Relaxed structures: P-3m1 Ge2Sb2Te5(0001) on Pmmm KAuO2(001)

6 cells of Ge2Sb2Te5(0001) on 8 of KAuO2(001), with [1-100] along [010]; the film is strained by −4.2% and −5.0% in the plane and +4.6% along its normal. The learned potential PET-MAD placed the film on the substrate, for up to three pairs of terminations. DFT then relaxed up to 6 Å on each side of the interface, with the rest of the substrate held and the rest of the film rigid, and the same atoms of each slab alone.

The interface (32 Au, 24 Ge, 32 K, 64 O, 24 Sb and 60 Te atoms), relaxed in r2SCAN+rVV10:
236
Lattice="0 7.0389 0 -12.0998 0 0 0 0 71.68" pbc="T T F"
K -6.057 0.003 6.517
K -0.007 0.003 6.517
K -9.082 3.523 6.517
K -3.032 3.523 6.517
O -10.592 1.762 7.742
O -7.567 1.766 7.741
O -4.542 1.762 7.742
O -1.517 1.766 7.741
O -10.592 5.285 7.741
O -7.567 5.282 7.742
O -4.542 5.285 7.741
O -1.517 5.282 7.742
Au -9.079 1.71 9.069
Au -3.029 1.71 9.069
Au -6.054 1.819 9.069
Au -0.004 1.819 9.069
Au -6.054 5.229 9.069
Au -0.004 5.229 9.069
Au -9.079 5.338 9.069
Au -3.029 5.338 9.069
O -10.592 1.761 10.401
O -7.567 1.76 10.401
O -4.542 1.761 10.401
O -1.517 1.76 10.401
O -10.592 5.28 10.401
O -7.567 5.28 10.401
O -4.542 5.28 10.401
O -1.517 5.28 10.401
K -9.075 0 11.972
K -6.05 0 11.972
K -3.025 0 11.972
K 0 0 11.972
K -9.075 3.519 11.972
K -6.05 3.519 11.972
K -3.025 3.519 11.972
K 0 3.519 11.972
O -10.587 1.76 13.539
O -7.562 1.76 13.539
O -4.537 1.76 13.539
O -1.512 1.76 13.539
O -10.587 5.279 13.539
O -7.562 5.279 13.539
O -4.537 5.279 13.539
O -1.512 5.279 13.539
Au -9.075 1.76 14.875
Au -6.05 1.76 14.875
Au -3.025 1.76 14.875
Au 0 1.76 14.875
Au -9.075 5.279 14.875
Au -6.05 5.279 14.875
Au -3.025 5.279 14.875
Au 0 5.279 14.875
O -10.587 1.76 16.21
O -7.562 1.76 16.21
O -4.537 1.76 16.21
O -1.512 1.76 16.21
O -10.587 5.279 16.21
O -7.562 5.279 16.21
O -4.537 5.279 16.21
O -1.512 5.279 16.21
K -9.075 0 17.777
K -6.05 0 17.777
K -3.025 0 17.777
K 0 0 17.777
K -9.075 3.519 17.777
K -6.05 3.519 17.777
K -3.025 3.519 17.777
K 0 3.519 17.777
O -10.587 1.76 19.345
O -7.562 1.76 19.345
O -4.537 1.76 19.345
O -1.512 1.76 19.345
O -10.587 5.279 19.345
O -7.562 5.279 19.345
O -4.537 5.279 19.345
O -1.512 5.279 19.345
Au -9.075 1.76 20.68
Au -6.05 1.76 20.68
Au -3.025 1.76 20.68
Au 0 1.76 20.68
Au -9.075 5.279 20.68
Au -6.05 5.279 20.68
Au -3.025 5.279 20.68
Au 0 5.279 20.68
O -10.587 1.76 22.016
O -7.562 1.76 22.016
O -4.537 1.76 22.016
O -1.512 1.76 22.016
O -10.587 5.279 22.016
O -7.562 5.279 22.016
O -4.537 5.279 22.016
O -1.512 5.279 22.016
K -9.075 0 23.583
K -6.05 0 23.583
K -3.025 0 23.583
K 0 0 23.583
K -9.075 3.519 23.583
K -6.05 3.519 23.583
K -3.025 3.519 23.583
K 0 3.519 23.583
O -10.587 1.75 25.146
O -7.564 1.763 25.149
O -4.542 1.77 25.147
O -1.514 1.762 25.143
O -10.591 5.27 25.147
O -7.564 5.283 25.143
O -4.536 5.29 25.147
O -1.514 5.28 25.15
Au -6.052 1.736 26.477
Au -0.001 1.721 26.471
Au -9.076 1.792 26.477
Au -3.027 1.806 26.471
Au -9.076 5.241 26.471
Au -6.051 5.327 26.471
Au -3.026 5.254 26.477
Au -0.002 5.31 26.477
O -10.591 1.748 27.787
O -7.564 1.768 27.792
O -4.538 1.783 27.788
O -1.514 1.767 27.783
O -10.587 5.268 27.788
O -7.564 5.289 27.784
O -4.54 5.303 27.788
O -1.514 5.285 27.793
K -3.024 0.033 29.086
K -12.098 3.498 29.087
K -6.052 3.554 29.086
K -9.079 7.019 29.087
Te -5.559 1.75 32.176
Te -9.608 1.82 32.175
Te -1.54 1.787 32.164
Te -11.613 5.341 32.175
Te -7.581 5.305 32.164
Te -3.563 5.27 32.176
Sb -3.552 2.94 33.975
Sb -11.623 2.985 33.98
Sb -7.581 2.962 33.967
Sb -9.598 6.503 33.98
Sb -5.57 6.458 33.975
Sb -1.541 6.482 33.967
Te -11.621 0.621 36.031
Te -7.584 0.62 36.047
Te -9.602 4.14 36.031
Te -1.539 4.14 36.046
Te -3.555 0.612 36.053
Te -5.569 4.132 36.053
Ge -9.603 1.796 37.809
Ge -5.569 1.796 37.809
Ge -1.536 1.796 37.809
Ge -11.619 5.315 37.809
Ge -7.586 5.315 37.809
Ge -3.553 5.315 37.809
Te -11.62 2.974 39.602
Te -7.586 2.974 39.602
Te -3.553 2.974 39.602
Te -9.603 6.493 39.602
Te -5.569 6.493 39.602
Te -1.536 6.493 39.602
Ge -11.619 0.622 41.397
Ge -7.586 0.622 41.397
Ge -3.552 0.622 41.397
Ge -9.602 4.142 41.397
Ge -5.569 4.142 41.397
Ge -1.536 4.142 41.397
Te -9.603 1.802 43.126
Te -5.569 1.802 43.126
Te -1.536 1.802 43.126
Te -11.62 5.322 43.126
Te -7.586 5.322 43.126
Te -3.553 5.322 43.126
Sb -11.616 2.976 45.254
Sb -7.583 2.976 45.254
Sb -3.549 2.976 45.254
Sb -9.599 6.495 45.254
Sb -5.566 6.495 45.254
Sb -1.533 6.495 45.254
Te -11.618 0.638 47.043
Te -7.585 0.638 47.043
Te -3.552 0.638 47.043
Te -9.602 4.157 47.043
Te -5.568 4.157 47.043
Te -1.535 4.157 47.043
Te -9.602 1.789 50.297
Te -5.569 1.789 50.297
Te -1.535 1.789 50.297
Te -11.619 5.309 50.297
Te -7.585 5.309 50.297
Te -3.552 5.309 50.297
Sb -11.618 2.965 52.086
Sb -7.584 2.965 52.086
Sb -3.551 2.965 52.086
Sb -9.601 6.485 52.086
Sb -5.568 6.485 52.086
Sb -1.534 6.485 52.086
Te -11.62 0.624 54.217
Te -7.586 0.624 54.217
Te -3.553 0.624 54.217
Te -9.603 4.143 54.217
Te -5.57 4.143 54.217
Te -1.536 4.143 54.217
Ge -9.603 1.796 55.944
Ge -5.569 1.796 55.944
Ge -1.536 1.796 55.944
Ge -11.619 5.315 55.944
Ge -7.586 5.315 55.944
Ge -3.553 5.315 55.944
Te -11.62 2.974 57.737
Te -7.586 2.974 57.737
Te -3.553 2.974 57.737
Te -9.603 6.493 57.737
Te -5.569 6.493 57.737
Te -1.536 6.493 57.737
Ge -11.619 0.622 59.532
Ge -7.586 0.622 59.532
Ge -3.552 0.622 59.532
Ge -9.602 4.142 59.532
Ge -5.569 4.142 59.532
Ge -1.536 4.142 59.532
Te -9.601 1.811 61.259
Te -5.568 1.811 61.259
Te -1.534 1.811 61.259
Te -11.617 5.33 61.259
Te -7.584 5.33 61.259
Te -3.551 5.33 61.259
Sb -11.61 2.99 63.379
Sb -7.577 2.99 63.379
Sb -3.543 2.99 63.379
Sb -9.593 6.51 63.379
Sb -5.56 6.51 63.379
Sb -1.527 6.51 63.379
Te -11.614 0.653 65.175
Te -7.581 0.653 65.175
Te -3.548 0.653 65.175
Te -9.598 4.172 65.175
Te -5.565 4.172 65.175
Te -1.531 4.172 65.175

The strained slab of P-3m1 Ge2Sb2Te5(0001) alone (24 Ge, 24 Sb and 60 Te atoms), relaxed in r2SCAN+rVV10:
108
Lattice="0 7.0389 0 -12.0998 0 0 0 0 46.08" pbc="T T F"
Te -9.604 1.793 6.557
Te -5.573 1.794 6.558
Te -1.537 1.793 6.559
Te -11.62 5.312 6.558
Te -7.589 5.313 6.557
Te -3.556 5.312 6.559
Sb -11.62 2.967 8.341
Sb -7.589 2.969 8.341
Sb -3.555 2.967 8.341
Sb -9.604 6.487 8.341
Sb -5.573 6.488 8.341
Sb -1.538 6.486 8.341
Te -11.622 0.624 10.44
Te -7.589 0.625 10.44
Te -3.556 0.625 10.44
Te -9.606 4.144 10.44
Te -5.572 4.144 10.44
Te -1.539 4.144 10.44
Ge -9.606 1.802 12.179
Ge -5.572 1.802 12.179
Ge -1.539 1.802 12.179
Ge -11.622 5.322 12.179
Ge -7.589 5.322 12.179
Ge -3.556 5.322 12.179
Te -11.622 2.98 13.972
Te -7.589 2.98 13.972
Te -3.556 2.98 13.972
Te -9.606 6.5 13.972
Te -5.572 6.5 13.972
Te -1.539 6.5 13.972
Ge -11.622 0.629 15.767
Ge -7.589 0.629 15.767
Ge -3.555 0.629 15.767
Ge -9.605 4.148 15.767
Ge -5.572 4.148 15.767
Ge -1.539 4.148 15.767
Te -9.606 1.809 17.495
Te -5.572 1.809 17.495
Te -1.539 1.809 17.495
Te -11.622 5.328 17.495
Te -7.589 5.328 17.495
Te -3.556 5.328 17.495
Sb -11.619 2.983 19.624
Sb -7.585 2.983 19.624
Sb -3.552 2.983 19.624
Sb -9.602 6.502 19.624
Sb -5.569 6.502 19.624
Sb -1.535 6.502 19.624
Te -11.621 0.644 21.413
Te -7.588 0.644 21.413
Te -3.555 0.644 21.413
Te -9.605 4.164 21.413
Te -5.571 4.164 21.413
Te -1.538 4.164 21.413
Te -9.605 1.796 24.666
Te -5.572 1.796 24.666
Te -1.538 1.796 24.666
Te -11.621 5.315 24.666
Te -7.588 5.315 24.666
Te -3.555 5.315 24.666
Sb -11.62 2.972 26.456
Sb -7.587 2.972 26.456
Sb -3.554 2.972 26.456
Sb -9.604 6.491 26.456
Sb -5.571 6.491 26.456
Sb -1.537 6.491 26.456
Te -11.623 0.631 28.587
Te -7.589 0.631 28.587
Te -3.556 0.631 28.587
Te -9.606 4.15 28.587
Te -5.573 4.15 28.587
Te -1.539 4.15 28.587
Ge -9.606 1.802 30.314
Ge -5.572 1.802 30.314
Ge -1.539 1.802 30.314
Ge -11.622 5.322 30.314
Ge -7.589 5.322 30.314
Ge -3.556 5.322 30.314
Te -11.622 2.98 32.107
Te -7.589 2.98 32.107
Te -3.556 2.98 32.107
Te -9.606 6.5 32.107
Te -5.572 6.5 32.107
Te -1.539 6.5 32.107
Ge -11.622 0.629 33.902
Ge -7.589 0.629 33.902
Ge -3.555 0.629 33.902
Ge -9.605 4.148 33.902
Ge -5.572 4.148 33.902
Ge -1.539 4.148 33.902
Te -9.604 1.817 35.629
Te -5.571 1.817 35.629
Te -1.537 1.817 35.629
Te -11.62 5.337 35.629
Te -7.587 5.337 35.629
Te -3.554 5.337 35.629
Sb -11.613 2.997 37.749
Sb -7.58 2.997 37.749
Sb -3.546 2.997 37.749
Sb -9.596 6.516 37.749
Sb -5.563 6.516 37.749
Sb -1.53 6.516 37.749
Te -11.617 0.659 39.544
Te -7.584 0.659 39.544
Te -3.551 0.659 39.544
Te -9.601 4.179 39.544
Te -5.567 4.179 39.544
Te -1.534 4.179 39.544
